Relaxed structures: Cs2V2TeSSe4

In Cs2V2TeSSe4, every V atom was replaced by As, Nb or Ta. Each began in the structure of Cs2V2TeSSe4, and the atoms and the lattice relaxed within its symmetry.

Cs2V2TeSSe4 (P1), relaxed in PBEsol (our DFT code):
10
Lattice="5.997 0.089 0.6436 -2.0898 6.9423 -0.5875 -0.7677 -4.0239 7.3347" pbc="T T T"
Cs 1.191 1.559 1.222
Se 0.4 5.181 1.525
S 3.347 3.99 2.346
V -1.089 4.538 3.189
Se 3.926 0.697 3.256
V 4.114 -1.582 4.041
Se -0.807 2.286 3.962
Te -0.323 -0.824 5.26
Se 2.66 -2.301 5.714
Cs 2.279 1.492 6.439

Cs2V2TeSSe4 (P1), relaxed in r2SCAN0 (our DFT code):
10
Lattice="6.109 0.1774 0.7627 -2.0331 7.059 -0.65 -0.7114 -4.1332 7.4956" pbc="T T T"
Cs 1.339 1.638 1.228
Se 0.508 5.372 1.733
S 3.518 4.128 2.47
V -1.106 4.566 3.21
Se 4.056 0.8 3.47
Se -0.764 2.286 3.942
V 4.345 -1.505 4.259
Te -0.261 -0.869 5.363
Se 2.797 -2.44 5.729
Cs 2.392 1.541 6.639

Cs2V2TeSSe4 (P1), relaxed in rev-vdW-DF2 (CP2K):
10
Lattice="6.1879 0.115 0.618 -2.1157 7.1172 -0.686 -0.8338 -4.2497 7.2952" pbc="T T T"
Cs 1.217 1.512 1.146
Se 0.377 5.247 1.401
S 3.424 4.037 2.222
V -1.144 4.561 3.052
Se 4.047 0.646 3.162
Se -0.837 2.321 3.896
V 4.255 -1.635 4.011
Te -0.292 -0.883 5.216
Se 2.789 -2.414 5.679
Cs 2.356 1.519 6.352

Cs2As2TeSSe4 (P1), relaxed in r2SCAN (our DFT code):
10
Lattice="6.6972 -0.4368 0.8103 -3.0123 7.894 0.1772 -0.2916 -3.4863 6.781" pbc="T T T"
Cs 1.297 1.881 1.618
Se -0.026 6.207 2.113
S 3.114 4.756 3.007
Se 4.352 1.062 3.532
As -1.784 5.326 3.502
As 4.698 -1.434 3.937
Se -0.915 2.12 4.429
Te 0.381 -0.389 4.724
Se 3.416 -2.286 5.651
Cs 2.433 2.613 6.331

Cs2As2TeSSe4 (P1), relaxed in HSE06 (our DFT code) (doubtful: it relaxed to a cell whose proportions differ from the given one's by over 8%):
10
Lattice="6.6407 -0.3459 0.7997 -2.8934 8.0209 0.1927 -0.3575 -3.5496 6.8496" pbc="T T T"
Cs 1.252 2.034 1.606
Se 0.066 6.332 2.22
S 3.172 4.985 3.086
Se 4.27 1.084 3.537
As -1.676 5.44 3.621
As 4.678 -1.387 3.966
Se -0.966 2.124 4.412
Te 0.376 -0.363 4.715
Se 3.416 -2.267 5.681
Cs 2.362 2.644 6.366

Cs2Nb2TeSSe4 (P1), relaxed in r2SCAN (our DFT code):
10
Lattice="6.3662 0.1192 0.7841 -2.2089 7.3111 -0.5374 -0.6829 -4.1255 7.5359" pbc="T T T"
Cs 1.405 1.733 1.364
Se 0.487 5.637 1.711
S 3.586 4.272 2.509
Nb -1.169 4.825 3.337
Se 4.242 0.892 3.51
Se -0.82 2.413 4.045
Nb 4.499 -1.536 4.298
Te -0.266 -0.812 5.524
Se 2.904 -2.523 5.903
Cs 2.504 1.623 6.712

Cs2Nb2TeSSe4 (P1), relaxed in HSE06 (our DFT code):
10
Lattice="6.3258 0.1148 0.8579 -2.2173 7.3368 -0.4442 -0.5968 -4.0075 7.6282" pbc="T T T"
Cs 1.444 1.835 1.451
Se 0.526 5.784 1.94
S 3.589 4.37 2.705
Nb -1.165 4.893 3.481
Se 4.225 0.969 3.69
Se -0.797 2.454 4.13
Nb 4.54 -1.478 4.432
Te -0.213 -0.773 5.585
Se 2.914 -2.54 5.94
Cs 2.496 1.706 6.855

Cs2Nb2TeSSe4 (P1), relaxed in rev-vdW-DF2 (CP2K):
10
Lattice="6.376 0.1119 0.6223 -2.1915 7.278 -0.6704 -0.8502 -4.3109 7.3683" pbc="T T T"
Cs 1.285 1.566 1.232
Se 0.386 5.421 1.315
S 3.56 4.14 2.16
Se 4.223 0.739 3.152
Nb -1.128 4.717 3.155
Nb 4.331 -1.675 4.006
Se -0.873 2.329 3.978
Te -0.369 -0.902 5.395
Se 2.854 -2.484 5.849
Cs 2.403 1.545 6.359

Cs2Ta2TeSSe4 (P1), relaxed in r2SCAN (our DFT code):
10
Lattice="6.0388 0.9557 1.1379 -1.1977 7.6667 -0.0647 -0.6655 -4.0085 6.6136" pbc="T T T"
Cs 1.791 2.257 1.642
Se 1.159 6.032 1.627
Se 5.04 0.722 3.218
S 4.35 4.911 3.308
Ta -0.467 5.686 3.646
Ta 2.608 6.398 3.655
Se 1.612 0.049 4.775
Se 1.023 4.18 4.77
Cs 4.076 2.64 6.401
Te 4.528 -1.183 6.465

Cs2Ta2TeSSe4 (P1), relaxed in r2SCAN0 (our DFT code):
10
Lattice="6.0447 0.954 1.1342 -1.1979 7.6365 -0.061 -0.6708 -3.9908 6.6125" pbc="T T T"
Cs 1.798 2.239 1.625
Se 1.157 6.013 1.652
Se 5.03 0.727 3.214
S 4.34 4.901 3.308
Ta -0.439 5.659 3.64
Ta 2.626 6.389 3.677
Se 1.597 0.037 4.777
Se 1.012 4.152 4.762
Te 4.537 -1.167 6.443
Cs 4.069 2.639 6.404

Cs2Ta2TeSSe4 (P1), relaxed in HSE06 (our DFT code):
10
Lattice="6.0296 0.958 1.1377 -1.2029 7.7164 -0.0514 -0.6827 -4.0289 6.6936" pbc="T T T"
Cs 1.773 2.274 1.661
Se 1.126 6.08 1.686
Se 5.031 0.69 3.269
S 4.337 4.944 3.367
Ta 2.596 6.41 3.7
Ta 0.719 -1.962 3.758
Se 1.605 0.043 4.824
Se 1.015 4.244 4.812
Te 4.499 -1.196 6.492
Cs 4.049 2.659 6.47

Cs2Ta2TeSSe4 (P1), relaxed in rev-vdW-DF2 (CP2K):
10
Lattice="5.9687 0.959 1.137 -1.1781 7.6034 -0.0266 -0.6456 -3.9403 6.483" pbc="T T T"
Se 1.182 6.019 1.522
Cs 1.769 2.274 1.655
Se 5.022 0.732 3.214
S 4.355 4.856 3.294
Ta 0.616 -1.906 3.625
Ta 2.504 6.292 3.599
Se 1.645 0.131 4.694
Se 1.063 4.197 4.716
Cs 4.067 2.643 6.322
Te 4.47 -1.169 6.463

Cs2Ta2TeSSe4 (P1), held on the lattice of Cs2V2TeSSe4, relaxed in PBEsol (our DFT code):
10
Lattice="6.0071 0.0892 0.6458 -2.0931 6.9508 -0.5907 -0.765 -4.0322 7.3216" pbc="T T T"
Cs 1.186 1.53 1.231
Se 0.393 5.212 1.347
S 3.385 3.948 2.206
Se 3.96 0.774 3.199
Ta -1.056 4.596 3.224
Ta 4.071 -1.597 3.994
Se -0.773 2.249 3.992
Te -0.4 -0.802 5.419
Se 2.668 -2.357 5.866
Cs 2.312 1.485 6.404

Cs2Ta2TeSSe4 (P1), held on the lattice of Cs2V2TeSSe4, relaxed in r2SCAN (our DFT code):
10
Lattice="6.1768 0.1098 0.7242 -2.1377 7.0974 -0.5959 -0.7163 -4.0932 7.4374" pbc="T T T"
Cs 1.295 1.575 1.277
Se 0.457 5.35 1.508
S 3.498 4.076 2.337
Se 4.125 0.82 3.334
Ta -1.111 4.676 3.263
Se -0.781 2.319 4.012
Ta 4.287 -1.56 4.148
Te -0.351 -0.827 5.498
Se 2.778 -2.411 5.895
Cs 2.416 1.554 6.557

Cs2Ta2TeSSe4 (P1), held on the lattice of Cs2V2TeSSe4, relaxed in HSE06 (our DFT code):
10
Lattice="6.105 0.1454 0.8106 -2.0884 7.0974 -0.5175 -0.6434 -3.9815 7.5853" pbc="T T T"
Cs 1.325 1.712 1.335
Se 0.539 5.507 1.751
S 3.517 4.167 2.549
Ta -1.084 4.728 3.41
Se 4.066 0.942 3.556
Se -0.727 2.33 4.09
Ta 4.318 -1.463 4.337
Te -0.304 -0.76 5.606
Se 2.762 -2.451 5.965
Cs 2.454 1.596 6.792

Cs2Ta2TeSSe4 (P1), held on the lattice of Cs2V2TeSSe4, relaxed in rev-vdW-DF2 (CP2K):
10
Lattice="6.1842 0.1144 0.615 -2.1152 7.1222 -0.6832 -0.8359 -4.2501 7.2953" pbc="T T T"
Cs 1.213 1.487 1.18
Se 0.369 5.269 1.237
S 3.478 4.024 2.098
Se 4.093 0.716 3.085
Ta -1.07 4.614 3.133
Ta 4.166 -1.658 3.935
Se -0.809 2.272 3.964
Te -0.394 -0.888 5.376
Se 2.777 -2.424 5.839
Cs 2.343 1.519 6.289
